Relaxed structures: Pnnm RuP2(010) on Pnma GdGaO3(100)

5 cells of RuP2(010) on 2 of GdGaO3(100), with [100] along [001]; the film is strained by +4.9% and +3.5% in the plane and −1.0% along its normal. The learned potential PET-MAD placed the film on the substrate, for up to three pairs of terminations. DFT then relaxed up to 6 Å on each side of the interface, with the rest of the substrate held and the rest of the film rigid, and the same atoms of each slab alone.

The interface (28 Ga, 28 Gd, 84 O, 80 P and 40 Ru atoms), relaxed in r2SCAN+rVV10:
260
Lattice="5.2852 0 0 0 15.1567 0 0 0 56" pbc="T T F"
O 3.55 0.148 7.332
O 3.549 3.644 7.33
O 3.55 7.726 7.332
O 3.549 11.223 7.33
O 0.559 1.896 7.943
O 0.559 9.474 7.943
Gd 2.801 5.686 7.961
Gd 2.801 13.264 7.961
Ga 5.169 0.131 8.297
Ga 5.168 3.662 8.296
O 4.969 5.684 8.294
Ga 5.169 7.709 8.297
Ga 5.168 11.24 8.296
O 4.969 13.263 8.294
Gd 2.694 1.897 8.421
Gd 2.694 9.476 8.421
O 1.566 4.185 9.262
O 1.566 7.183 9.262
O 1.566 11.763 9.262
O 1.566 14.762 9.262
O 4.279 0.395 9.965
O 4.276 3.39 9.962
O 4.279 7.973 9.965
O 4.276 10.969 9.962
Gd 0.147 5.684 10.578
Gd 0.147 13.263 10.578
O 2.079 1.895 10.733
O 2.079 9.474 10.733
Ga 2.631 0.022 10.931
Ga 2.631 3.769 10.932
Ga 2.631 7.6 10.931
Ga 2.631 11.347 10.932
O 3.182 5.684 11.06
O 3.182 13.262 11.06
Gd 5.202 1.895 11.345
Gd 5.202 9.473 11.345
O 1.068 4.203 12.067
O 1.069 7.164 12.068
O 1.068 11.782 12.067
O 1.069 14.742 12.068
O 3.69 0.392 12.604
O 3.69 3.397 12.604
O 3.69 7.971 12.604
O 3.69 10.975 12.604
Gd 2.554 5.684 13.361
Gd 2.554 13.262 13.361
O 0.527 1.895 13.543
O 0.527 9.473 13.543
Ga 0 0 13.709
Ga 0 3.789 13.709
Ga 0 7.578 13.709
Ga 0 11.367 13.709
O 4.758 5.684 13.875
O 4.758 13.262 13.875
Gd 2.731 1.895 14.057
Gd 2.731 9.473 14.057
O 1.595 4.181 14.814
O 1.595 7.186 14.814
O 1.595 11.76 14.814
O 1.595 14.764 14.814
O 4.238 0.392 15.368
O 4.238 3.397 15.368
O 4.238 7.971 15.368
O 4.238 10.975 15.368
Gd 0.088 5.684 16.125
Gd 0.088 13.262 16.125
O 2.115 1.895 16.307
O 2.115 9.473 16.307
Ga 2.643 0 16.473
Ga 2.643 3.789 16.473
Ga 2.643 7.578 16.473
Ga 2.643 11.367 16.473
O 3.17 5.684 16.639
O 3.17 13.262 16.639
Gd 5.197 1.895 16.821
Gd 5.197 9.473 16.821
O 1.048 4.181 17.578
O 1.048 7.186 17.578
O 1.048 11.76 17.578
O 1.048 14.764 17.578
O 3.69 0.392 18.132
O 3.69 3.397 18.132
O 3.69 7.971 18.132
O 3.69 10.975 18.132
Gd 2.554 5.684 18.89
Gd 2.554 13.262 18.89
O 0.527 1.895 19.072
O 0.527 9.473 19.072
Ga 0 0 19.237
Ga 0 3.789 19.237
Ga 0 7.578 19.237
Ga 0 11.367 19.237
O 4.758 5.684 19.403
O 4.758 13.262 19.403
Gd 2.731 1.895 19.585
Gd 2.731 9.473 19.585
O 1.595 4.181 20.343
O 1.595 7.186 20.343
O 1.595 11.76 20.343
O 1.595 14.764 20.343
O 4.226 0.381 20.905
O 4.226 3.408 20.905
O 4.213 7.938 20.879
O 4.213 11.007 20.879
Gd 0.095 5.661 21.612
Gd 0.096 13.286 21.612
O 2.138 9.473 21.811
O 2.153 1.895 21.864
Ga 2.645 7.581 22.042
Ga 2.645 11.365 22.042
Ga 2.65 3.798 22.055
Ga 2.65 15.148 22.055
O 3.201 5.68 22.229
Gd 5.178 9.472 22.244
O 3.202 13.266 22.229
Gd 5.206 1.895 22.34
O 1.015 4.199 23.102
O 1.027 7.103 23.082
O 1.028 11.844 23.081
O 1.015 14.747 23.102
O 3.756 0.383 23.749
O 3.756 3.407 23.749
O 3.731 8.004 23.697
O 3.732 10.941 23.696
O 0.668 9.473 24.323
O 0.664 1.895 24.508
Gd 2.556 5.742 24.475
Gd 2.557 13.204 24.475
Ga 0.102 7.71 24.703
Ga 0.103 11.236 24.701
Ga 0.116 0.103 24.832
Ga 0.116 3.687 24.832
Gd 2.76 1.895 25.265
Gd 2.683 9.473 25.339
O 4.533 6.143 25.608
O 4.532 12.799 25.609
O 1.729 4.139 25.715
O 1.715 7.429 25.662
O 1.715 11.516 25.662
O 1.729 14.806 25.716
P 4.684 0.539 27.205
P 4.684 3.244 27.204
P 4.886 9.468 27.16
P 4.775 6.213 27.268
P 4.774 12.727 27.268
Ru 1.176 7.634 27.794
Ru 1.175 11.306 27.794
Ru 1.161 4.747 27.89
Ru 1.16 14.193 27.89
Ru 1.144 1.889 27.998
P 2.911 9.47 28.392
P 2.918 6.307 28.515
P 2.917 12.632 28.515
P 2.941 0.453 28.582
P 2.942 3.329 28.581
P 0.397 7.902 29.928
P 0.397 11.036 29.928
P 0.387 4.901 30.012
P 0.387 14.038 30.013
P 0.377 1.891 30.092
Ru 3.909 0.406 30.721
Ru 3.909 3.377 30.72
Ru 3.912 6.41 30.672
Ru 3.897 9.47 30.657
Ru 3.913 12.53 30.672
P 2.156 4.923 31.436
P 2.155 7.959 31.396
P 2.156 10.979 31.396
P 2.156 14.015 31.437
P 2.17 1.891 31.467
P 4.772 0.378 32.877
P 4.772 3.409 32.877
P 4.772 6.44 32.877
P 4.772 9.472 32.877
P 4.772 12.503 32.877
Ru 1.243 1.889 33.597
Ru 1.243 4.921 33.597
Ru 1.243 7.952 33.597
Ru 1.243 10.983 33.597
Ru 1.243 14.015 33.597
P 3.001 0.373 34.316
P 3.001 3.405 34.316
P 3.001 6.436 34.316
P 3.001 9.468 34.316
P 3.001 12.499 34.316
P 0.358 1.89 35.792
P 0.358 4.921 35.792
P 0.358 7.952 35.792
P 0.358 10.984 35.792
P 0.358 14.015 35.792
Ru 3.889 0.373 36.514
Ru 3.889 3.404 36.514
Ru 3.889 6.436 36.514
Ru 3.889 9.467 36.514
Ru 3.889 12.498 36.514
P 2.129 1.888 37.231
P 2.129 4.919 37.231
P 2.129 7.95 37.231
P 2.129 10.982 37.231
P 2.129 14.013 37.231
P 4.772 0.378 38.709
P 4.772 3.409 38.709
P 4.772 6.44 38.709
P 4.772 9.472 38.709
P 4.772 12.503 38.709
Ru 1.243 1.889 39.429
Ru 1.243 4.921 39.429
Ru 1.243 7.952 39.429
Ru 1.243 10.983 39.429
Ru 1.243 14.015 39.429
P 3.001 0.373 40.148
P 3.001 3.405 40.148
P 3.001 6.436 40.148
P 3.001 9.468 40.148
P 3.001 12.499 40.148
P 0.358 1.89 41.623
P 0.358 4.921 41.623
P 0.358 7.952 41.623
P 0.358 10.984 41.623
P 0.358 14.015 41.623
Ru 3.889 0.373 42.346
Ru 3.889 3.404 42.346
Ru 3.889 6.436 42.346
Ru 3.889 9.467 42.346
Ru 3.889 12.498 42.346
P 2.129 1.888 43.062
P 2.129 4.919 43.062
P 2.129 7.95 43.062
P 2.129 10.982 43.062
P 2.129 14.013 43.062
P 4.79 0.375 44.538
P 4.79 3.407 44.538
P 4.79 6.438 44.538
P 4.79 9.469 44.538
P 4.79 12.501 44.538
Ru 1.25 1.889 45.239
Ru 1.25 4.921 45.239
Ru 1.25 7.952 45.239
Ru 1.25 10.983 45.239
Ru 1.25 14.015 45.239
P 3.01 0.372 45.963
P 3.01 3.404 45.963
P 3.01 6.435 45.963
P 3.01 9.466 45.963
P 3.01 12.498 45.963
P 0.313 1.891 47.444
P 0.313 4.922 47.444
P 0.313 7.953 47.444
P 0.313 10.985 47.444
P 0.313 14.016 47.444
Ru 3.816 0.371 48.069
Ru 3.816 3.402 48.069
Ru 3.816 6.434 48.069
Ru 3.816 9.465 48.069
Ru 3.816 12.496 48.069
P 2.142 1.892 48.727
P 2.142 4.923 48.727
P 2.142 7.955 48.727
P 2.142 10.986 48.727
P 2.142 14.017 48.727

The strained slab of Pnnm RuP2(010) alone (80 P and 40 Ru atoms), relaxed in r2SCAN+rVV10:
120
Lattice="5.2852 0 0 0 15.1567 0 0 0 34.56" pbc="T T F"
P 4.774 0.372 6.399
P 4.774 3.403 6.399
P 4.774 6.435 6.399
P 4.774 9.466 6.399
P 4.773 12.498 6.399
Ru 1.143 1.888 7.233
Ru 1.142 4.919 7.233
Ru 1.143 7.95 7.233
Ru 1.142 10.982 7.234
Ru 1.142 14.013 7.233
P 2.988 0.372 7.794
P 2.988 3.404 7.794
P 2.988 6.434 7.794
P 2.988 9.466 7.794
P 2.987 12.497 7.794
P 0.348 1.888 9.289
P 0.348 4.919 9.29
P 0.348 7.95 9.289
P 0.348 10.982 9.29
P 0.348 14.013 9.289
Ru 3.864 0.372 10.013
Ru 3.864 3.404 10.013
Ru 3.864 6.435 10.013
Ru 3.864 9.466 10.013
Ru 3.864 12.498 10.013
P 2.125 1.887 10.729
P 2.125 4.919 10.729
P 2.125 7.95 10.729
P 2.125 10.981 10.729
P 2.125 14.013 10.729
P 4.737 0.374 12.193
P 4.737 3.406 12.193
P 4.737 6.437 12.193
P 4.737 9.468 12.193
P 4.737 12.5 12.193
Ru 1.208 1.886 12.913
Ru 1.208 4.917 12.913
Ru 1.208 7.949 12.913
Ru 1.208 10.98 12.913
Ru 1.208 14.011 12.913
P 2.966 0.37 13.632
P 2.966 3.402 13.632
P 2.966 6.433 13.632
P 2.966 9.464 13.632
P 2.966 12.496 13.632
P 0.324 1.886 15.107
P 0.324 4.918 15.107
P 0.324 7.949 15.107
P 0.324 10.98 15.107
P 0.324 14.012 15.107
Ru 3.854 0.369 15.83
Ru 3.854 3.401 15.83
Ru 3.854 6.432 15.83
Ru 3.854 9.463 15.83
Ru 3.854 12.495 15.83
P 2.094 1.884 16.546
P 2.094 4.916 16.546
P 2.094 7.947 16.546
P 2.094 10.978 16.546
P 2.094 14.01 16.546
P 4.737 0.374 18.024
P 4.737 3.406 18.024
P 4.737 6.437 18.024
P 4.737 9.468 18.024
P 4.737 12.5 18.024
Ru 1.208 1.886 18.744
Ru 1.208 4.917 18.744
Ru 1.208 7.949 18.744
Ru 1.208 10.98 18.744
Ru 1.208 14.011 18.744
P 2.966 0.37 19.463
P 2.966 3.402 19.463
P 2.966 6.433 19.463
P 2.966 9.464 19.463
P 2.966 12.496 19.463
P 0.324 1.886 20.939
P 0.324 4.918 20.939
P 0.324 7.949 20.939
P 0.324 10.98 20.939
P 0.324 14.012 20.939
Ru 3.854 0.369 21.661
Ru 3.854 3.401 21.661
Ru 3.854 6.432 21.661
Ru 3.854 9.463 21.661
Ru 3.854 12.495 21.661
P 2.094 1.884 22.377
P 2.094 4.916 22.377
P 2.094 7.947 22.377
P 2.094 10.978 22.377
P 2.094 14.01 22.377
P 4.756 0.372 23.853
P 4.756 3.403 23.853
P 4.756 6.435 23.853
P 4.756 9.466 23.853
P 4.756 12.497 23.853
Ru 1.215 1.886 24.554
Ru 1.215 4.917 24.554
Ru 1.215 7.949 24.554
Ru 1.215 10.98 24.554
Ru 1.215 14.011 24.554
P 2.975 0.369 25.279
P 2.975 3.4 25.279
P 2.975 6.432 25.279
P 2.975 9.463 25.279
P 2.975 12.494 25.279
P 0.279 1.887 26.759
P 0.279 4.919 26.759
P 0.279 7.95 26.759
P 0.279 10.982 26.759
P 0.279 14.013 26.759
Ru 3.781 0.368 27.384
Ru 3.781 3.399 27.384
Ru 3.781 6.43 27.384
Ru 3.781 9.462 27.384
Ru 3.781 12.493 27.384
P 2.107 1.889 28.042
P 2.107 4.92 28.042
P 2.107 7.951 28.042
P 2.107 10.983 28.042
P 2.107 14.014 28.042
